Relaxed point defects in Ba2Cu3VS6 (C2/c)

Each is one defect in a periodic cell, named by the atoms that it adds and removes. Nearby atoms may have rearranged, and its site needn't be the most stable one. Unless it was free, the lattice is the bulk crystal's, which may come from another functional.

S in place of one Ba atom (Ba11Cu18S37V6, charge -1, atomic moments summing to 0.8 μB), loosely relaxed in r2SCAN:
72
Lattice="-7.3081 0 7.7283 7.8388 0 7.8175 -7.5734 13.4372 -0.0446" pbc="T T T"
S -0.173 1.894 1.91
V -1.874 3.208 1.948
S -7.486 11.644 1.921
Cu -1.855 5.966 1.952
S -3.852 7.148 1.998
Ba -6.01 9.21 3.395
S -1.728 4.499 3.721
Cu -3.736 5.918 3.853
Cu -3.616 3.199 3.983
Cu -3.533 11.882 3.989
S -5.475 13.431 4.014
S -5.551 4.419 4.051
Ba -1.319 8.754 4.327
Ba -8.75 12.95 4.337
S -2.931 1.882 5.687
S 0.309 2.441 5.799
Cu -5.762 2.97 5.842
S -7.245 6.889 5.758
S -11.155 11.269 5.818
Cu -5.409 11.961 5.826
V 2.103 1.232 5.864
S 3.871 2.45 5.934
V -5.467 5.675 5.86
S 0.156 6.191 5.898
S -3.67 6.881 5.896
S -3.484 10.669 5.854
S -7.279 10.547 5.985
S -4.702 1.037 6.254
Ba -9.66 8.627 7.31
Ba -1.912 4.362 7.546
Ba -1.944 13.131 7.463
Cu -7.618 2.854 7.628
S -5.507 4.416 7.637
S 2.151 0.001 7.674
Cu 0.186 7.509 7.721
S 2.147 8.945 7.669
Cu -7.361 11.999 7.722
Cu 0.291 1.38 7.818
Cu -7.253 5.918 7.809
S -9.227 4.471 7.885
S -1.577 8.964 7.936
Cu 0.5 10.517 7.87
S -9.23 13.349 7.877
Ba 2.578 4.696 8.194
Ba -4.987 9.282 8.219
S 0.331 2.773 9.586
S -3.457 6.579 9.634
S -7.303 7.322 9.553
Cu -1.649 1.453 9.681
S 0.162 6.429 9.714
V -1.604 7.687 9.698
V -9.136 12.141 9.693
S 4.11 2.099 9.78
Cu -1.56 10.39 9.763
S -10.754 10.727 9.778
S -7.249 11.066 9.794
S -3.468 11.749 9.826
S -3.327 3.041 9.951
Ba 1.738 0.266 11.185
Ba -5.734 4.741 11.183
S -9.174 13.428 11.448
S -1.51 8.878 11.526
Cu -3.539 1.546 11.573
Cu -3.46 10.367 11.578
Cu -3.334 7.487 11.706
S -5.283 8.945 11.785
Ba -1.178 4.303 12.002
S 0.107 1.852 13.478
S -3.334 6.16 13.508
Cu -5.24 7.468 13.59
V -5.167 10.187 13.588
S -6.935 11.435 13.553

S in place of one Cu atom (Ba12Cu17S37V6, charge +1), loosely relaxed in r2SCAN:
72
Lattice="-7.3081 0 7.7283 7.8388 0 7.8175 -7.5734 13.4372 -0.0446" pbc="T T T"
S -0.054 2.019 1.952
V -1.852 3.227 1.958
S -3.371 7.213 1.963
S -7.43 11.662 1.95
S -1.367 6.999 2.576
Ba -5.981 9.217 3.509
Cu -3.662 5.758 3.701
Cu -3.501 2.728 3.931
S -1.867 4.266 3.875
S -5.469 4.387 3.878
Cu -3.594 12.051 3.964
S -5.561 13.431 4.012
Ba -8.9 13.128 4.312
Ba -1.293 9.121 4.735
S -7.382 6.772 5.429
V -5.505 5.726 5.6
S -3.821 7.074 5.584
S -3.683 1.507 5.744
S 0.251 2.418 5.792
Cu -5.459 2.987 5.756
S 0.089 6.206 5.841
Cu -5.534 11.978 5.822
V 2.059 1.24 5.857
S 3.834 2.465 5.876
S -7.347 10.583 5.915
S -3.506 10.86 5.866
S -11.149 11.298 5.878
Ba -9.647 8.618 6.957
Ba -2.102 4.148 7.27
Ba -2.027 13.314 7.407
S -5.433 4.544 7.452
Cu -7.364 5.752 7.462
S 2.1 0.01 7.664
Cu -7.46 3.055 7.667
Cu 0.153 7.413 7.706
S 2.173 8.865 7.7
Cu -7.419 11.9 7.719
Cu 0.287 1.395 7.816
S -9.209 4.514 7.933
S -1.569 8.974 7.941
S -9.206 13.35 7.885
Cu 0.46 10.388 7.952
Ba -5.007 0.206 8.238
Ba 2.576 4.586 8.157
Ba -4.84 9.474 8.253
S -7.343 7.534 8.851
S 4.214 1.988 9.637
S 0.276 2.8 9.558
S -3.415 6.51 9.584
Cu -1.621 1.454 9.677
S -3.538 2.755 9.747
S 0.206 6.459 9.739
V -1.588 7.67 9.695
S -10.88 10.907 9.738
V -9.123 12.162 9.724
Cu -1.544 10.419 9.761
S -7.278 11.042 9.81
S -3.385 11.831 9.881
Ba 1.82 0.333 11.231
Ba -5.688 4.565 11.301
S -1.529 0.04 11.521
S -1.577 8.887 11.501
Cu -3.534 1.463 11.569
Cu -3.394 7.441 11.641
Cu -3.497 10.445 11.615
S -5.3 9.006 11.82
Ba -1.086 4.134 12.05
S -3.417 6.06 13.397
Cu -5.273 7.444 13.563
S 0.404 1.752 13.668
V -5.14 10.184 13.668
S -6.818 11.557 13.74

S in place of one V atom (Ba12Cu18S37V5, charge +1, atomic moments summing to 1.6 μB), loosely relaxed in r2SCAN:
72
Lattice="-7.3081 0 7.7283 7.8388 0 7.8175 -7.5734 13.4372 -0.0446" pbc="T T T"
S -1.779 3.097 1.797
S -7.521 11.751 1.78
Cu -1.833 6.031 2.02
S -0.106 1.957 2.114
S -3.745 7.262 2.148
Ba -5.977 9.292 3.442
Cu -3.208 3.111 3.772
Cu -3.635 5.844 3.935
Cu -3.564 11.984 3.916
S -5.468 4.475 4.011
S -1.644 4.781 4.046
S -5.557 13.41 3.97
Ba -8.865 13.056 4.312
Ba -1.312 8.609 4.36
S -3.576 1.706 5.497
S 3.768 2.548 5.742
S -7.275 6.97 5.696
S -3.552 10.616 5.691
V 2.049 1.258 5.791
S 0.211 2.374 5.765
Cu -5.475 2.993 5.78
V -5.533 5.734 5.813
S -11.268 11.402 5.808
Cu -5.426 11.972 5.809
S 0.367 6.062 6.03
S -3.753 6.933 5.963
S -7.326 10.628 5.957
Ba -2.105 4.162 7.29
Ba -2.074 13.065 7.267
Ba -9.586 8.724 7.371
S -9.371 4.751 7.454
S 2.184 0.06 7.628
S -5.593 4.452 7.589
Cu -7.707 3.104 7.669
Cu -7.42 5.892 7.724
Cu 0.183 7.466 7.748
S 2.132 8.967 7.69
Cu -7.341 12.036 7.708
Cu 0.359 1.464 7.832
Cu 0.332 10.388 7.831
S -1.612 8.893 7.928
S -9.168 13.427 7.852
Ba -5.023 0.266 8.081
Ba -4.996 9.251 8.168
Ba 2.581 4.739 8.288
S 4.328 2.007 9.429
S -7.21 7.228 9.55
S -3.582 2.691 9.625
S 0.333 2.782 9.636
S -10.927 11 9.598
Cu -1.601 1.495 9.69
Cu -1.594 10.428 9.694
S -7.326 11.009 9.741
V -9.129 12.198 9.664
S -3.26 6.406 9.783
S 0.308 6.559 9.826
V -1.523 7.689 9.76
S -3.515 11.72 9.764
Ba -5.736 4.683 11.139
Ba 1.857 0.314 11.232
S -1.55 0.025 11.498
Cu -3.561 1.469 11.49
S -1.497 8.996 11.519
Cu -3.496 10.425 11.578
Cu -3.23 7.514 11.772
S -5.203 8.888 11.807
Ba -1.039 4.198 12.057
S -7.004 11.345 13.5
S -3.239 6.219 13.602
Cu -5.163 7.477 13.645
V -5.199 10.173 13.592
S 0.456 1.673 13.777

S in place of one V atom (Ba12Cu18S37V5, charge -1), loosely relaxed in r2SCAN:
72
Lattice="-7.3081 0 7.7283 7.8388 0 7.8175 -7.5734 13.4372 -0.0446" pbc="T T T"
S -7.474 11.74 1.822
S -1.808 3.092 1.914
Cu -1.847 5.897 1.928
S -3.752 7.291 2.09
S -0.067 1.984 2.155
Ba -5.968 9.229 3.428
Cu -3.262 3.06 3.824
Cu -3.644 5.861 3.869
Cu -3.564 11.975 3.915
S -5.462 4.454 4.008
S -5.552 13.434 3.991
S -1.688 4.72 4.08
Ba -1.345 8.551 4.286
Ba -8.876 13.093 4.316
S -3.594 1.66 5.584
S -7.282 6.933 5.66
S -3.574 10.617 5.692
V 2.073 1.243 5.842
S 0.279 2.432 5.821
S 3.843 2.464 5.844
Cu -5.483 3.01 5.798
V -5.505 5.731 5.788
S -11.273 11.413 5.799
Cu -5.469 11.958 5.801
S -3.757 6.972 5.898
S -7.376 10.609 5.917
S 0.257 6.16 6.006
Ba -2.112 4.23 7.23
Ba -9.635 8.572 7.316
Ba -2.102 13.096 7.272
S -9.286 4.695 7.522
S -5.524 4.477 7.585
S 2.147 8.991 7.646
S 2.144 0.007 7.651
Cu -7.352 5.891 7.717
Cu -7.402 11.967 7.689
Cu -7.692 3.056 7.766
Cu 0.216 7.525 7.761
Cu 0.36 10.445 7.825
S -1.594 0.014 7.905
Cu 0.377 1.491 7.875
S -1.592 8.955 7.907
Ba -5.011 0.327 8.118
Ba -4.996 9.228 8.179
Ba 2.661 4.792 8.268
S 4.299 1.954 9.529
S -7.251 7.322 9.487
S -3.358 6.508 9.642
S -10.914 11.001 9.597
Cu -1.572 1.522 9.696
S -3.511 2.792 9.722
S 0.389 2.78 9.691
V -1.566 7.714 9.709
Cu -1.563 10.442 9.706
V -9.13 12.216 9.668
S 0.235 6.518 9.788
S -7.322 11.039 9.755
S -3.498 11.734 9.761
Ba -5.807 4.812 11.155
Ba 1.889 0.326 11.305
S -1.543 0.031 11.508
Cu -3.55 1.493 11.531
S -1.536 8.966 11.505
Cu -3.499 10.439 11.572
Cu -3.326 7.523 11.669
S -5.279 8.974 11.761
Ba -1.041 4.203 12.154
S -3.349 6.173 13.439
S -7.041 11.387 13.499
Cu -5.203 7.521 13.571
V -5.228 10.218 13.563
S 0.473 1.64 13.84

S in place of one V atom (Ba12Cu18S37V5, charge -3), relaxed in r2SCAN:
72
Lattice="-7.3081 0 7.7283 7.8388 0 7.8175 -7.5734 13.4372 -0.0446" pbc="T T T"
S -7.597 11.917 1.847
Cu -1.798 5.731 1.911
S -3.668 7.247 2.049
S 0.683 2.345 2.091
S -1.307 2.242 2.681
Ba -6.017 9.257 3.368
S -1.658 4.134 3.579
Cu -3.625 5.763 3.73
Cu -3.759 2.99 3.803
Cu -3.58 11.881 3.911
S -5.54 4.517 3.98
S -5.555 13.37 3.996
Ba -1.395 8.643 4.156
Ba -8.916 13.101 4.523
S -3.787 10.358 5.527
S -3.56 1.692 5.679
S -7.071 7.083 5.709
V 2.104 1.185 5.827
S 3.868 2.437 5.795
Cu -5.467 3.044 5.792
V -5.337 5.774 5.751
S 0.065 6.215 5.792
S -3.421 6.769 5.77
Cu -5.524 11.9 5.779
S 0.357 2.435 5.855
S -7.465 10.586 5.942
S -11.228 11.304 5.868
Ba -9.624 8.449 7.249
Ba -2.045 4.099 7.274
S -5.346 4.567 7.537
Cu 0.092 7.443 7.642
S -5.413 13.377 7.581
S -9.125 4.486 7.671
Cu -7.252 5.865 7.666
S 2.021 8.974 7.679
Cu -7.378 11.961 7.713
Cu -7.234 3.169 7.776
Ba 5.46 0.459 7.933
Cu 0.561 1.576 7.931
S -1.609 9.029 7.871
Cu 0.336 10.594 7.87
S -9.154 13.428 7.884
Ba -5.01 0.275 8.055
Ba -5.026 9.206 8.132
Ba 2.824 4.719 8.302
S -7.258 7.286 9.465
S 3.581 2.139 9.613
S 0.095 2.905 9.641
S -3.395 6.6 9.581
V -1.578 7.764 9.648
S -10.927 10.938 9.551
Cu -1.662 1.447 9.719
S -3.587 2.729 9.655
S 0.187 6.519 9.698
Cu -1.592 10.51 9.681
V -9.157 12.173 9.667
S -7.33 11.017 9.767
S -3.565 11.719 9.755
Ba -5.698 4.953 11.138
Ba 1.807 0.376 11.206
Cu -3.565 1.471 11.494
S -1.533 8.99 11.464
S -9.176 13.396 11.479
Cu -3.348 7.6 11.624
Cu -3.522 10.456 11.585
S -5.34 9.013 11.783
Ba -0.967 4.257 12.377
S -3.411 6.215 13.387
Cu -5.332 7.515 13.556
V -5.259 10.223 13.604
S -6.967 11.533 13.566
S 0.515 1.673 13.822

S in place of one V atom (Ba12Cu18S37V5, charge -5), loosely relaxed in r2SCAN:
72
Lattice="-7.3081 0 7.7283 7.8388 0 7.8175 -7.5734 13.4372 -0.0446" pbc="T T T"
Cu -1.804 5.85 1.936
S 0.645 2.154 1.997
S -3.677 7.322 2.127
S -7.308 11.534 2.066
S -1.275 1.379 2.173
Cu -2.814 2.528 3.39
Ba -5.918 9.097 3.53
S -1.759 4.504 3.82
Cu -3.596 5.815 3.901
S -5.52 4.539 3.981
Cu -3.549 11.974 3.954
S -5.53 13.38 3.956
Ba -1.389 8.638 4.212
Ba -8.868 12.936 4.481
S -3.63 1.668 5.44
S -7.371 6.945 5.647
V 1.974 1.243 5.748
S 0.132 2.355 5.677
S 3.695 2.57 5.729
Cu -5.457 3.078 5.739
V -5.518 5.822 5.733
S -3.768 7.107 5.823
S -3.493 10.737 5.811
Cu -5.481 11.965 5.813
S 0.079 6.295 5.889
S -11.168 11.273 5.906
S -7.274 10.481 6.069
Ba -2.15 4.211 7.011
Ba -9.649 8.496 7.312
Ba 5.286 0.132 7.461
S -5.451 4.591 7.51
S 2.039 0.086 7.604
S -9.181 4.5 7.745
Cu -7.375 5.901 7.694
S 2.122 8.943 7.686
Cu -7.369 11.964 7.749
Cu 0.353 1.669 7.818
Cu -7.341 3.156 7.801
Cu 0.156 7.508 7.754
Ba -5.041 0.258 7.942
Cu 0.398 10.467 7.95
S -9.191 13.387 7.865
S -1.607 9.006 7.959
Ba -4.951 9.286 8.245
Ba 2.851 4.755 8.424
S 3.667 2.077 9.438
S -7.26 7.401 9.444
S -3.612 2.75 9.515
Cu -1.665 1.511 9.645
S 0.089 2.997 9.567
S -3.386 6.52 9.656
V -1.585 7.727 9.734
S -10.82 10.885 9.69
V -9.118 12.225 9.719
S 0.225 6.549 9.786
Cu -1.533 10.502 9.75
S -3.459 11.758 9.8
S -7.239 11.146 9.865
Ba -5.956 4.876 11.109
Ba 1.872 0.542 11.152
Cu -3.639 1.61 11.422
S -1.595 0.104 11.508
S -1.565 8.958 11.542
Cu -3.51 10.456 11.609
Cu -3.377 7.527 11.691
S -5.333 9.037 11.798
Ba -1.035 4.244 12.373
S -3.404 6.205 13.486
Cu -5.287 7.516 13.579
V -5.226 10.224 13.645
S -6.925 11.566 13.711
S 0.463 1.722 13.782

S in place of one V atom (Ba12Cu18S37V5, charge +2, atomic moments summing to 0.8 μB), loosely relaxed in r2SCAN:
72
Lattice="-7.3081 0 7.7283 7.8388 0 7.8175 -7.5734 13.4372 -0.0446" pbc="T T T"
S -1.53 2.884 1.501
S -7.565 11.714 1.724
Cu -1.858 6.176 2.225
S -0.06 1.769 2.262
S -3.751 7.338 2.26
Cu -2.864 2.843 3.402
Ba -5.982 9.358 3.444
S -1.717 4.67 3.94
Cu -3.58 12.033 3.939
S -5.555 13.434 3.949
Cu -3.658 5.821 3.988
S -5.59 4.598 4.061
Ba -8.887 12.98 4.31
Ba -1.303 8.608 4.485
S -3.643 1.811 5.242
S 3.585 2.776 5.6
S 0.113 2.288 5.742
Cu -5.54 3.024 5.719
S -3.58 10.58 5.657
V 2.01 1.302 5.756
S -7.171 7.188 5.815
S -11.259 11.374 5.823
Cu -5.394 12.013 5.827
V -5.548 5.804 5.873
S -3.681 6.858 6.048
S -7.312 10.703 5.976
S 0.457 5.897 6.135
Ba -2.117 4.146 7.171
S -9.554 5.049 7.215
Cu -7.72 3.405 7.256
Ba -2.037 12.899 7.255
S 2.232 0.113 7.598
S -5.704 4.484 7.629
Ba -9.48 8.951 7.596
Cu -7.533 6.002 7.739
Cu -7.36 12.107 7.73
Cu 0.351 1.454 7.826
Cu 0.158 7.354 7.805
S 2.153 8.946 7.758
Cu 0.324 10.292 7.815
S -1.619 0.033 7.889
S -1.629 8.788 7.962
Ba -5.071 0.289 8.065
Ba -5.031 9.226 8.135
Ba 2.575 4.708 8.407
S 4.498 1.89 9.195
S -3.53 2.73 9.56
S -7.211 7.199 9.636
S -11.012 11.12 9.594
Cu -1.568 1.529 9.674
S 0.423 2.725 9.663
Cu -1.618 10.367 9.686
S -7.402 10.997 9.724
V -9.177 12.244 9.664
V -1.496 7.648 9.84
S -3.567 11.633 9.753
S 0.364 6.584 9.918
S -3.178 6.285 9.967
Ba -5.838 4.606 11.107
Ba 1.849 0.241 11.201
Cu -3.653 1.556 11.431
S -1.565 0.071 11.497
S -1.475 9.002 11.556
Cu -3.493 10.376 11.591
Ba -1.119 4.221 11.864
Cu -3.151 7.434 11.921
S -5.128 8.741 11.887
S -6.973 11.252 13.476
V -5.152 10.098 13.636
Cu -5.266 7.451 13.747
S 0.433 1.637 13.81
S -3.028 6.416 13.945

S in place of one V atom (Ba12Cu18S37V5, charge -2, atomic moments summing to 0.8 μB), loosely relaxed in r2SCAN:
72
Lattice="-7.3081 0 7.7283 7.8388 0 7.8175 -7.5734 13.4372 -0.0446" pbc="T T T"
S -7.603 11.926 1.843
Cu -1.8 5.743 1.868
S 0.673 2.342 2.047
S -3.655 7.208 2.028
S -1.29 2.222 2.653
Ba -6.017 9.27 3.372
S -1.671 4.109 3.492
Cu -3.648 5.767 3.734
Cu -3.75 2.994 3.799
Cu -3.566 11.89 3.919
S -5.553 4.518 3.988
S -5.553 13.375 3.999
Ba -1.382 8.66 4.196
Ba -8.912 13.083 4.533
S -3.776 10.379 5.544
S -3.545 1.724 5.681
S -7.078 7.095 5.716
V 2.099 1.196 5.824
S 0.345 2.442 5.842
S 3.865 2.444 5.798
Cu -5.468 3.051 5.799
V -5.353 5.779 5.758
S 0.078 6.197 5.814
S -3.435 6.768 5.767
Cu -5.517 11.91 5.789
S -11.243 11.319 5.863
S -7.455 10.588 5.955
Ba -9.649 8.51 7.241
Ba -2.04 4.126 7.31
S -5.368 4.572 7.547
S -5.418 13.392 7.582
S -9.128 4.491 7.678
Cu -7.272 5.91 7.675
Cu 0.101 7.443 7.656
S 2.025 8.979 7.683
Cu -7.368 11.964 7.726
Cu -7.306 3.172 7.755
Ba 5.452 0.338 7.859
Cu 0.523 1.555 7.904
S -1.605 9.022 7.876
Cu 0.329 10.59 7.873
S -9.152 13.426 7.888
Ba -4.985 0.256 8.049
Ba -5.034 9.204 8.138
Ba 2.753 4.731 8.267
S -7.251 7.247 9.527
S 3.66 2.178 9.584
S 0.149 2.875 9.648
S -3.399 6.599 9.59
S -10.92 10.94 9.564
Cu -1.647 1.457 9.718
S -3.57 2.738 9.665
S 0.181 6.512 9.711
V -1.581 7.762 9.655
Cu -1.593 10.507 9.684
V -9.15 12.175 9.675
S -7.326 11.017 9.777
S -3.574 11.713 9.756
Ba 1.833 0.383 11.198
Ba -5.66 4.927 11.185
Cu -3.559 1.47 11.498
S -1.533 8.994 11.468
S -9.166 13.406 11.482
Cu -3.349 7.602 11.632
Cu -3.525 10.452 11.587
S -5.337 9.007 11.788
Ba -0.983 4.241 12.325
S -3.395 6.219 13.399
Cu -5.327 7.513 13.565
V -5.268 10.224 13.603
S -6.988 11.517 13.561
S 0.523 1.662 13.831

S in place of one V atom (Ba12Cu18S37V5, charge -4, atomic moments summing to 0.8 μB), relaxed in r2SCAN:
72
Lattice="-7.3081 0 7.7283 7.8388 0 7.8175 -7.5734 13.4372 -0.0446" pbc="T T T"
Cu -1.803 5.834 1.938
S 0.615 2.193 1.989
S -7.326 11.566 2.046
S -3.687 7.301 2.13
S -1.288 1.409 2.156
Cu -2.785 2.584 3.32
Ba -5.931 9.114 3.516
S -1.725 4.497 3.835
Cu -3.593 5.773 3.887
S -5.523 4.532 3.981
Cu -3.547 11.975 3.961
S -5.55 13.377 3.969
Ba -1.397 8.641 4.203
Ba -8.872 12.931 4.485
S -3.625 1.707 5.4
S -7.355 6.948 5.649
S 0.149 2.374 5.699
S 3.702 2.556 5.731
Cu -5.465 3.079 5.74
V -5.512 5.82 5.727
V 1.977 1.244 5.759
S -3.758 7.089 5.802
S -3.494 10.734 5.813
Cu -5.476 11.958 5.817
S 0.068 6.306 5.891
S -11.179 11.284 5.917
S -7.277 10.481 6.068
Ba -2.144 4.228 7.041
Ba -9.649 8.47 7.314
Ba 5.302 0.072 7.436
S -5.443 4.592 7.504
S 2.042 0.073 7.605
S -9.188 4.512 7.741
Cu -7.364 5.897 7.693
S 2.12 8.945 7.692
Cu -7.378 11.963 7.746
Cu 0.353 1.652 7.827
Cu -7.346 3.172 7.772
Cu 0.15 7.514 7.753
Ba -5.049 0.288 7.941
Cu 0.391 10.462 7.949
S -9.195 13.394 7.87
S -1.611 9.009 7.964
Ba -4.957 9.278 8.24
Ba 2.848 4.743 8.417
S 3.693 2.039 9.445
S -7.259 7.385 9.45
S -3.618 2.748 9.529
Cu -1.668 1.524 9.648
S 0.113 2.978 9.578
S -3.381 6.534 9.656
V -1.578 7.732 9.738
S -10.814 10.882 9.702
V -9.123 12.226 9.718
S 0.224 6.548 9.782
Cu -1.539 10.494 9.756
S -3.461 11.759 9.82
S -7.248 11.148 9.858
Ba -5.912 4.895 11.142
Ba 1.861 0.527 11.173
Cu -3.661 1.591 11.426
S -1.6 0.106 11.501
S -1.558 8.962 11.548
Cu -3.517 10.451 11.624
Cu -3.365 7.54 11.688
S -5.336 9.041 11.813
Ba -1.029 4.244 12.37
S -3.425 6.194 13.466
Cu -5.294 7.521 13.583
V -5.225 10.226 13.653
S -6.929 11.557 13.705
S 0.466 1.712 13.79

Ba in place of one S atom (Ba13Cu18S35V6, charge +2), loosely relaxed in r2SCAN:
72
Lattice="-7.3081 0 7.7283 7.8388 0 7.8175 -7.5734 13.4372 -0.0446" pbc="T T T"
S -7.63 11.859 1.666
S 0.262 2.211 2.01
Cu -1.732 5.954 1.962
V -1.671 3.211 2.122
S -3.508 7.39 2.123
Ba -5.982 9.23 3.361
S -5.516 4.555 3.786
S -1.65 4.563 3.835
Cu -3.587 5.923 3.885
Cu -3.591 11.953 3.878
S 2.073 0.01 4.008
Cu -3.201 2.965 4.244
Ba -8.832 13.132 4.193
Ba -1.322 8.578 4.29
V -5.75 5.962 5.385
Cu -5.655 3.053 5.452
S -7.64 6.978 5.534
S -3.618 10.532 5.596
S -11.449 11.669 5.58
Cu -5.479 11.908 5.725
V 2.072 1.196 5.843
S 0.228 2.336 5.767
S -7.426 10.657 5.775
S 3.829 2.455 5.943
S 0.248 6.327 6.003
S -3.826 6.697 6.077
S -3.649 2.425 6.326
Ba -9.729 8.896 7.216
Ba -2.158 13.017 7.233
Cu -7.664 6.108 7.543
Cu -7.755 2.654 7.616
Ba -1.463 4.345 7.613
S 2.172 9.127 7.622
Cu -7.512 11.936 7.596
S -5.479 13.345 7.554
Cu 0.321 1.365 7.818
Cu 0.246 7.68 7.786
Cu 0.295 10.448 7.752
S -1.659 0.004 7.854
S -1.651 8.95 7.884
S -9.214 4.338 7.955
Ba -5.033 0.178 8.077
Ba -5.034 9.167 8.08
Ba -5.148 4.44 8.273
Ba 2.763 4.923 8.428
S -6.884 6.813 9.514
S -11.076 11.08 9.526
S 0.493 2.718 9.603
Cu -1.649 10.475 9.624
S -7.532 10.795 9.557
S -3.64 11.643 9.59
V -9.22 12.159 9.586
Cu -1.455 1.423 9.706
V -1.56 7.759 9.714
S -3.298 6.484 9.768
S 0.259 6.581 9.751
S -3.231 2.904 9.988
S 4.583 1.752 10.179
Ba 1.793 0.082 11.034
S -9.076 13.363 11.417
S -1.554 9.064 11.463
Cu -3.562 10.465 11.476
Cu -3.425 1.401 11.644
S -5.254 8.947 11.749
Cu -3.239 7.521 11.773
Ba -5.493 4.636 11.878
Ba -1.015 4.13 12.114
S -7.161 11.319 13.392
V -5.287 10.28 13.477
S 0.548 1.579 13.638
S -3.269 6.215 13.595
Cu -5.117 7.595 13.641

Ba in place of one S atom (Ba13Cu18S35V6, charge +4), relaxed in r2SCAN:
72
Lattice="-7.3081 0 7.7283 7.8388 0 7.8175 -7.5734 13.4372 -0.0446" pbc="T T T"
S -2.082 4.012 0.37
S -7.562 11.775 1.616
S -3.621 7.504 1.858
Cu -1.893 5.904 1.958
S 0.218 2.032 2.123
V -1.646 3.113 2.318
S -3.201 1.714 2.899
Ba -5.977 9.341 3.267
S -5.147 4.588 3.478
Cu -3.912 6.431 3.663
S -1.364 4.697 3.78
Cu -3.497 11.971 3.862
S -5.476 13.415 3.961
Ba -1.257 8.574 4.095
Ba -8.745 12.999 4.164
Cu -3.291 3.433 4.315
V -4.969 5.151 5.51
S -3.552 10.494 5.523
S -11.542 11.75 5.505
Cu -5.375 11.911 5.712
V 2.089 1.171 5.832
S 0.279 2.358 5.773
S -3.71 6.887 5.815
S -7.29 10.616 5.796
S 3.893 2.392 5.924
Cu -5.896 2.644 6.036
S -6.975 5.658 5.994
S 0.542 6.289 6.082
S -3.965 3.361 6.49
Cu -8.789 6.148 7.23
Ba -9.689 9.229 7.196
Ba -2.188 12.856 7.182
Cu -7.482 12.033 7.532
S 2.2 9.155 7.59
S -5.446 13.349 7.555
S -1.691 0.07 7.738
Ba -1.436 4.53 7.709
Cu 0.26 10.372 7.684
Cu 0.34 1.377 7.8
Cu -7.874 2.365 7.783
Cu 0.267 7.64 7.844
S -1.633 8.87 7.908
Ba -5.033 9.25 8.002
Ba -5.017 0.172 8.242
Ba 2.704 5.004 8.281
Ba -5.904 4.86 8.741
S -7.575 7.375 8.836
S -7.479 10.97 9.532
S -11.012 11.114 9.515
V -9.204 12.266 9.517
Cu -1.573 1.533 9.565
S 0.484 2.713 9.589
Cu -1.602 10.433 9.624
S -3.576 11.624 9.582
S -3.421 2.92 9.84
S -3.351 6.483 9.82
S 0.255 6.542 9.836
V -1.562 7.732 9.766
Ba 1.8 0.022 11.008
S -1.527 0.044 11.372
S -1.496 9.069 11.487
Cu -3.57 10.457 11.462
Cu -3.47 1.457 11.559
S -5.191 8.871 11.73
Cu -3.186 7.561 11.825
Ba -0.956 3.952 12.001
Ba -5.089 4.521 12.113
S -7.212 11.201 13.308
V -5.3 10.26 13.432
S 0.323 1.354 13.701
S -2.856 6.294 13.686
Cu -4.878 7.6 13.681

Ba in place of one S atom (Ba13Cu18S35V6, charge +3, atomic moments summing to 0.9 μB), loosely relaxed in r2SCAN:
72
Lattice="-7.3081 0 7.7283 7.8388 0 7.8175 -7.5734 13.4372 -0.0446" pbc="T T T"
S -2.053 4.018 0.356
S -7.557 11.763 1.614
S -3.633 7.531 1.867
Cu -1.895 5.93 1.99
S 0.27 2.05 2.109
V -1.659 3.09 2.339
S -3.224 1.643 2.972
Ba -5.967 9.33 3.264
S -5.127 4.581 3.481
Cu -3.881 6.419 3.663
S -1.385 4.708 3.824
Cu -3.501 11.974 3.858
S -5.473 13.412 3.96
Ba -1.245 8.54 4.108
Ba -8.73 13.021 4.157
Cu -3.319 3.391 4.355
V -4.974 5.164 5.512
S -3.54 10.502 5.525
S -11.54 11.755 5.495
Cu -5.37 11.911 5.716
V 2.078 1.173 5.83
S 0.253 2.338 5.768
S -3.698 6.891 5.821
S -7.281 10.608 5.801
S 3.868 2.414 5.918
Cu -5.911 2.645 6.03
S -6.979 5.718 5.951
S 0.572 6.294 6.107
S -3.995 3.372 6.526
Cu -8.774 6.121 7.243
Ba -9.682 9.21 7.205
Ba -2.189 12.877 7.198
Cu -7.477 12.035 7.533
S 2.211 9.166 7.583
S -5.444 13.355 7.561
S -1.691 0.075 7.734
Ba -1.449 4.535 7.666
Cu 0.26 10.373 7.677
Cu 0.339 1.385 7.81
Cu -7.877 2.335 7.775
Cu 0.289 7.647 7.86
S -1.623 8.863 7.902
Ba -5.036 9.226 7.984
Ba -5.032 0.206 8.243
Ba 2.752 4.99 8.285
Ba -5.952 4.846 8.719
S -7.576 7.392 8.847
S -7.484 10.972 9.533
S -11.02 11.128 9.504
V -9.205 12.273 9.514
Cu -1.568 1.54 9.563
S 0.48 2.738 9.583
Cu -1.598 10.429 9.618
S -3.594 11.582 9.554
S -3.359 6.486 9.798
S 0.253 6.531 9.838
V -1.562 7.725 9.76
S -3.394 2.949 9.855
Ba 1.826 0.051 10.998
S -1.531 0.05 11.366
S -1.495 9.062 11.483
Cu -3.563 10.458 11.458
Cu -3.481 1.467 11.554
S -5.186 8.87 11.729
Cu -3.186 7.542 11.812
Ba -0.971 3.96 12.021
Ba -5.172 4.49 12.078
S -7.216 11.2 13.302
V -5.299 10.266 13.425
S 0.316 1.345 13.672
S -2.851 6.295 13.679
Cu -4.851 7.599 13.681
